Relaxed point defects in Lu2SiO5 (C2/c)

Each is one defect in a periodic cell, named by the atoms that it adds and removes. Nearby atoms may have rearranged, and its site needn't be the most stable one. Unless it was free, the lattice is the bulk crystal's, which may come from another functional.

Hf in place of one Lu atom (HfLu23O60Si12, charge -2, atomic moments summing to 0.6 μB), relaxed in r2SCAN:
96
Lattice="-5.4506 0 8.651 -7.128 9.9612 -0.0065 -7.128 -9.9612 -0.0065" pbc="T T T"
Lu -7.956 -8.337 0.173
Lu -7.757 -1.794 0.269
Lu -7.885 4.937 0.353
O -10.303 0.548 0.517
O -3.182 -2.879 0.618
O -3.296 3.818 0.603
O -7.898 -4.057 0.838
O -7.884 9.415 0.892
O -7.972 2.654 0.952
O -6.746 -6.827 1.218
O -6.57 -0.072 1.158
O -6.568 6.596 1.173
O -2.756 1.371 1.289
Lu -10.009 -4.114 1.364
O -9.78 -1.897 1.361
Lu -2.863 -0.801 1.424
Lu -10.103 2.572 1.391
O -5.22 -4.341 1.461
O -12.313 -0.935 1.493
Si -10.734 -0.583 1.607
O -5.243 2.336 1.628
Si -3.654 2.665 1.704
O -9.792 4.75 1.694
Si -10.819 6.029 1.74
Si -6.182 -0.604 2.638
O -11.859 2.026 2.681
Si -13.362 2.647 2.676
Si -6.173 6.049 2.658
O -11.745 -4.349 2.784
O -7.135 -1.938 2.763
O -4.613 -0.926 2.813
O -7.205 4.768 2.839
Lu -6.953 -4.158 2.899
Lu -7.042 2.52 2.943
Lu -14.076 -0.688 2.958
O -10.291 -0.084 3.085
O -10.273 -6.802 3.174
O -14.467 1.547 3.203
O -10.588 6.556 3.249
O -9.049 -3.859 3.346
O -8.994 9.053 3.347
O -9.146 2.688 3.471
O -13.307 3.919 3.642
O -13.665 -2.765 3.743
O -6.684 0.455 3.766
Lu -9.108 -1.672 4.04
Lu -9.263 4.922 4.079
Hf -9.129 -7.886 4.636
Lu -10.454 -4.928 4.619
Lu -10.693 1.683 4.58
Lu -10.504 8.378 4.618
O -6.053 -3.793 4.923
O -12.906 -0.447 4.864
O -6.039 2.837 4.857
O -8.371 -6.008 5.112
O -10.584 -9.254 5.153
O -10.611 -2.669 5.209
O -10.774 3.937 5.265
O -9.433 0.103 5.477
O -9.302 6.713 5.495
Lu -12.692 -2.525 5.721
Lu -5.583 0.846 5.686
O -12.552 -4.727 5.758
O -5.366 -1.39 5.846
Lu -13.007 4.127 5.802
O -7.932 -2.203 5.865
O -15.069 0.736 5.879
O -12.625 1.935 5.911
O -7.997 4.315 5.868
Si -13.55 -6.005 5.961
Si -6.39 -2.661 6.018
Si -13.48 0.539 6.023
Si -8.997 -6.292 6.832
O -9.897 -4.83 6.902
Si -16.038 -2.683 6.963
Si -8.97 0.583 6.956
O -7.399 0.978 7.001
O -14.459 -2.346 7.101
O -17.02 -1.37 7.117
Lu -9.625 -2.634 7.247
O -9.94 1.888 7.233
Lu -16.867 0.963 7.322
Lu -9.761 4.119 7.259
O -13.148 -6.59 7.426
O -14.596 4.093 7.424
O -13.012 -0.032 7.468
O -13.176 6.722 7.495
O -11.822 -9.315 7.704
O -11.704 -2.783 7.749
O -11.828 3.969 7.82
O -9.313 -0.574 8.042
O -16.499 -3.788 8.065
Lu -11.724 -5.132 8.333
O -16.835 3.05 8.331
Lu -11.903 1.706 8.408
Lu -11.85 8.361 8.37

Hf in place of one Lu atom (HfLu23O60Si12, atomic moments summing to 0.6 μB), relaxed in r2SCAN:
96
Lattice="-5.4506 0 8.651 -7.128 9.9612 -0.0065 -7.128 -9.9612 -0.0065" pbc="T T T"
Lu -7.827 -8.368 0.292
Lu -7.813 -1.698 0.283
Lu -7.845 4.94 0.279
O -3.21 -2.858 0.531
O -10.532 0.508 0.473
O -3.238 3.836 0.563
O -7.947 -3.961 0.873
O -7.945 2.666 0.868
O -7.934 9.303 0.874
O -6.565 -6.717 1.147
O -6.61 -0.023 1.196
O -6.62 6.583 1.187
Lu -10.044 -4.086 1.393
Lu -2.895 -0.82 1.389
Lu -10.025 2.482 1.396
O -5.228 -4.305 1.507
O -9.787 -1.87 1.467
O -2.662 1.417 1.503
O -5.214 2.327 1.505
O -9.828 4.693 1.477
O -12.35 -1.066 1.57
Si -10.811 -0.595 1.635
Si -10.788 6.016 1.647
Si -3.659 2.72 1.667
Si -13.316 2.718 2.632
Si -6.19 -0.595 2.66
Si -6.211 6.018 2.654
O -11.776 -4.322 2.791
O -7.192 -1.893 2.804
O -4.634 -1.013 2.771
O -14.304 1.407 2.795
O -11.76 2.333 2.796
O -7.197 4.71 2.787
Lu -6.96 -4.107 2.906
Lu -14.1 -0.837 2.909
Lu -6.957 2.493 2.902
O -10.35 0 3.08
O -10.371 6.571 3.118
O -10.414 -6.723 3.155
O -9.059 -3.94 3.417
O -9.043 2.685 3.435
O -9.052 9.314 3.414
O -13.743 3.823 3.74
O -13.775 -2.867 3.786
O -6.564 0.496 3.8
Lu -9.125 -8.341 4.005
Lu -9.15 -1.676 4.026
Lu -9.141 4.942 4.033
Lu -10.562 -4.945 4.6
Lu -10.565 1.722 4.609
Lu -10.581 8.323 4.589
O -5.922 -3.754 4.856
O -13.138 -0.464 4.882
O -5.982 2.884 4.856
O -10.588 -9.387 5.225
O -10.669 -2.669 5.197
O -10.665 3.969 5.206
O -9.181 -6.531 5.404
O -9.325 0.068 5.481
O -9.336 6.715 5.507
Lu -12.758 -2.501 5.737
Lu -12.753 4.163 5.716
O -7.935 -2.313 5.834
Lu -5.555 0.905 5.774
O -12.571 1.931 5.844
O -12.521 -4.721 5.881
O -5.383 -1.361 5.861
O -15.13 0.992 5.92
O -7.953 4.362 5.857
Si -13.528 -6.015 6.001
Si -6.365 -2.673 5.992
Si -13.55 0.62 6.022
Si -8.878 -6.031 6.916
Si -16.064 -2.659 6.965
Si -8.908 0.61 6.958
O -9.91 -4.767 7.114
O -14.494 -2.322 7.126
O -17.03 -1.329 7.098
O -7.338 0.961 7.123
O -9.883 1.931 7.115
O -14.467 4.367 7.108
Lu -9.668 -2.527 7.225
Hf -16.897 0.895 7.167
Lu -9.683 4.161 7.244
O -13.099 6.698 7.45
O -13.171 -6.61 7.473
O -13.108 0.052 7.478
O -11.696 -9.394 7.837
O -11.754 -2.683 7.757
O -11.767 3.967 7.759
O -16.361 2.772 7.999
O -16.539 -3.735 8.093
O -9.362 -0.481 8.077
Lu -11.887 -4.955 8.34
Lu -11.861 1.71 8.349
Lu -11.841 8.306 8.369

Hf in place of one Lu atom (HfLu23O60Si12, charge +1), relaxed in HSE06:
96
Lattice="-5.4506 0 8.651 -7.128 9.9612 -0.0065 -7.128 -9.9612 -0.0065" pbc="T T T"
Lu -7.831 -8.333 0.293
Lu -7.798 -1.716 0.291
Lu -7.849 4.921 0.29
O -10.474 0.458 0.445
O -3.204 -2.851 0.549
O -3.219 3.817 0.549
O -7.94 -3.961 0.883
O -7.955 2.652 0.877
O -7.917 9.336 0.862
O -6.592 -6.699 1.18
O -6.589 -0.035 1.193
O -6.628 6.591 1.189
Lu -10.034 -4.109 1.395
Lu -2.897 -0.805 1.381
Lu -10.038 2.484 1.396
O -5.221 -4.297 1.522
O -9.787 -1.891 1.477
O -2.66 1.419 1.497
O -5.212 2.332 1.512
O -9.84 4.687 1.473
O -12.348 -1.034 1.551
Si -10.797 -0.618 1.635
Si -3.656 2.718 1.658
Si -10.784 6.017 1.653
Si -6.188 -0.606 2.652
Si -13.328 2.718 2.652
Si -6.214 6.026 2.653
O -11.781 -4.313 2.781
O -7.178 -1.904 2.795
O -4.627 -0.989 2.797
O -14.318 1.415 2.816
O -11.774 2.327 2.789
O -7.196 4.717 2.787
Lu -6.957 -4.123 2.914
Lu -14.097 -0.819 2.918
Lu -6.961 2.499 2.898
O -10.398 -6.709 3.134
O -10.34 0.005 3.059
O -10.358 6.57 3.123
O -9.053 -3.938 3.417
O -9.056 2.688 3.419
O -9.068 9.351 3.436
O -13.775 -2.855 3.775
O -6.598 0.473 3.791
O -13.758 3.809 3.768
Lu -9.132 -8.314 4.025
Lu -9.139 -1.681 4.026
Lu -9.141 4.926 4.043
Lu -10.565 -4.93 4.584
Lu -10.57 1.719 4.607
Lu -10.564 8.306 4.572
O -5.913 -3.767 4.865
O -13.147 -0.471 4.89
O -5.956 2.846 4.865
O -10.653 -2.672 5.204
O -10.665 3.953 5.215
O -10.603 -9.275 5.337
O -9.266 -6.553 5.433
O -9.314 0.072 5.477
O -9.348 6.718 5.529
Lu -12.745 -2.511 5.732
Lu -5.631 0.833 5.74
Lu -12.755 4.148 5.736
O -12.517 -4.731 5.847
O -7.914 -2.307 5.836
O -12.579 1.915 5.849
O -5.352 -1.392 5.89
O -7.935 4.327 5.862
Si -13.506 -6.031 5.989
Si -6.358 -2.696 5.997
Si -13.544 0.603 6.035
O -15.137 0.953 5.968
Si -8.917 -6.069 6.934
Si -16.041 -2.689 6.983
Si -8.914 0.605 6.957
O -9.905 -4.781 7.15
O -14.479 -2.351 7.129
O -7.343 0.965 7.122
O -9.891 1.915 7.12
O -14.498 4.271 7.136
Lu -9.658 -2.541 7.231
O -16.97 -1.324 7.152
Hf -16.849 0.767 7.221
Lu -9.689 4.144 7.247
O -13.095 -6.62 7.446
O -13.103 0.035 7.483
O -13.106 6.672 7.453
O -11.646 -9.282 7.787
O -11.747 -2.696 7.753
O -11.774 3.953 7.765
O -16.494 2.701 7.96
O -16.543 -3.748 8.101
O -9.35 -0.491 8.07
Lu -11.881 -4.939 8.357
Lu -11.863 1.699 8.354
Lu -11.863 8.29 8.387

Hf in place of one Lu atom (HfLu23O60Si12, atomic moments summing to 0.6 μB), relaxed in HSE06:
96
Lattice="-5.4506 0 8.651 -7.128 9.9612 -0.0065 -7.128 -9.9612 -0.0065" pbc="T T T"
Lu -7.821 -8.368 0.292
Lu -7.812 -1.697 0.281
Lu -7.844 4.94 0.275
O -3.217 -2.853 0.541
O -10.544 0.513 0.48
O -3.241 3.84 0.571
O -7.943 -3.958 0.877
O -7.943 2.67 0.873
O -7.932 9.311 0.881
O -6.56 -6.723 1.148
O -6.607 -0.026 1.197
O -6.615 6.579 1.186
Lu -10.042 -4.081 1.389
Lu -2.898 -0.812 1.385
Lu -10.027 2.49 1.391
O -5.226 -4.305 1.507
O -9.787 -1.861 1.462
O -2.66 1.426 1.498
O -5.213 2.328 1.506
O -9.827 4.702 1.475
O -12.349 -1.066 1.573
Si -10.814 -0.593 1.636
Si -3.66 2.721 1.667
Si -10.79 6.017 1.65
Si -13.314 2.719 2.631
Si -6.187 -0.591 2.66
Si -6.207 6.021 2.651
O -11.775 -4.32 2.789
O -7.191 -1.884 2.809
O -4.635 -1.009 2.772
O -14.306 1.416 2.801
O -11.762 2.334 2.796
O -7.194 4.719 2.793
Lu -6.959 -4.103 2.907
Lu -14.099 -0.829 2.912
Lu -6.956 2.501 2.905
O -10.355 -0.006 3.081
O -10.377 6.567 3.12
O -10.419 -6.728 3.153
O -9.061 -3.936 3.411
O -9.044 2.688 3.428
O -9.056 9.325 3.408
O -13.741 3.826 3.731
O -13.768 -2.861 3.775
O -6.557 0.5 3.796
Lu -9.13 -8.337 4.01
Lu -9.152 -1.678 4.029
Lu -9.142 4.942 4.036
Lu -10.561 -4.946 4.599
Lu -10.562 1.723 4.607
Lu -10.574 8.328 4.591
O -5.928 -3.761 4.863
O -13.148 -0.471 4.894
O -5.982 2.876 4.866
O -10.585 -9.388 5.234
O -10.667 -2.673 5.203
O -10.663 3.963 5.212
O -9.18 -6.526 5.402
O -9.317 0.072 5.48
O -9.329 6.72 5.506
Lu -12.76 -2.51 5.734
Lu -12.754 4.154 5.713
O -7.934 -2.319 5.836
Lu -5.548 0.895 5.774
O -12.572 1.92 5.84
O -12.521 -4.729 5.878
O -5.387 -1.37 5.852
O -15.132 0.99 5.923
O -7.949 4.354 5.859
Si -13.527 -6.02 6.003
Si -6.367 -2.677 5.992
Si -13.556 0.617 6.025
Si -8.879 -6.036 6.913
Si -16.063 -2.659 6.964
Si -8.904 0.609 6.957
O -9.911 -4.776 7.114
O -14.495 -2.324 7.125
O -17.03 -1.335 7.098
O -7.337 0.959 7.12
O -9.882 1.923 7.119
O -14.472 4.365 7.104
Lu -9.669 -2.535 7.228
Hf -16.896 0.89 7.169
Lu -9.685 4.156 7.247
O -13.099 6.706 7.45
O -13.171 -6.608 7.473
O -13.117 0.058 7.481
O -11.696 -9.396 7.832
O -11.759 -2.686 7.752
O -11.772 3.961 7.752
O -16.357 2.766 7.99
O -16.534 -3.738 8.086
O -9.356 -0.485 8.067
Lu -11.887 -4.955 8.339
Lu -11.865 1.71 8.35
Lu -11.84 8.313 8.37

Hf in place of one Lu atom (HfLu23O60Si12, charge -1), loosely relaxed in HSE06:
96
Lattice="-5.4506 0 8.651 -7.128 9.9612 -0.0065 -7.128 -9.9612 -0.0065" pbc="T T T"
Lu -7.899 -8.319 0.231
Lu -7.75 -1.769 0.268
Lu -7.901 4.914 0.314
O -10.41 0.525 0.394
O -3.181 -2.874 0.584
O -3.304 3.851 0.601
O -7.922 -4.013 0.849
O -7.894 9.377 0.844
O -7.945 2.643 0.94
O -6.648 -6.764 1.173
O -6.563 -0.07 1.166
O -6.604 6.595 1.165
Lu -10.039 -4.07 1.344
O -9.775 -1.865 1.341
Lu -2.881 -0.781 1.395
O -2.718 1.425 1.361
Lu -10.048 2.514 1.39
O -5.22 -4.307 1.485
O -12.316 -0.972 1.496
Si -10.752 -0.573 1.553
O -5.245 2.324 1.569
O -9.811 4.726 1.637
Si -3.681 2.705 1.696
Si -10.801 6.031 1.709
Si -6.179 -0.603 2.64
Si -13.303 2.677 2.626
Si -6.193 6.048 2.641
O -11.783 2.154 2.716
O -11.759 -4.298 2.763
O -7.148 -1.919 2.777
O -4.614 -0.94 2.807
O -7.197 4.756 2.823
Lu -6.971 -4.144 2.902
Lu -14.079 -0.748 2.911
Lu -6.998 2.529 2.942
O -10.271 -0.012 3.001
O -14.36 1.473 2.968
O -10.416 -6.763 3.19
O -10.472 6.599 3.186
O -9.074 -3.824 3.329
O -9.027 9.307 3.39
O -9.088 2.715 3.474
O -13.721 -2.795 3.737
O -13.466 3.877 3.668
O -6.651 0.463 3.768
Lu -9.12 -1.638 4.018
Lu -9.221 4.941 4.059
Lu -9.083 -8.115 4.33
Lu -10.459 -4.882 4.592
Lu -10.628 1.735 4.591
Lu -10.508 8.394 4.612
O -6.019 -3.794 4.899
O -13.039 -0.47 4.863
O -6.014 2.826 4.895
O -8.616 -6.051 5.106
O -10.621 -2.652 5.202
O -10.755 3.961 5.246
O -10.631 -9.332 5.278
O -9.369 0.121 5.455
O -9.296 6.759 5.492
Lu -12.721 -2.527 5.715
Lu -5.622 0.816 5.708
O -12.559 -4.73 5.768
O -7.933 -2.246 5.844
Lu -12.95 4.118 5.785
O -5.367 -1.41 5.896
O -12.616 1.91 5.871
O -7.993 4.328 5.859
Si -13.555 -6.007 5.976
Si -6.39 -2.69 6.01
Si -13.495 0.537 6.048
O -15.088 0.78 6.035
Si -8.996 -6.329 6.774
O -9.965 -4.914 6.933
Si -16.041 -2.637 6.959
Si -8.947 0.587 6.951
O -14.461 -2.343 7.113
O -16.996 -1.302 7.113
O -7.373 0.957 7.07
Lu -9.627 -2.655 7.236
Hf -16.892 1.038 7.225
O -9.913 1.899 7.188
O -14.592 4.075 7.329
Lu -9.75 4.144 7.253
O -13.182 -6.564 7.456
O -12.965 -0.042 7.462
O -13.17 6.676 7.473
O -11.705 -9.229 7.733
O -11.712 -2.78 7.736
O -11.819 3.956 7.793
O -16.547 -3.735 8.049
O -9.331 -0.566 8.025
Lu -11.806 -5.042 8.333
O -16.698 2.875 8.267
Lu -11.877 1.7 8.389
Lu -11.832 8.321 8.354
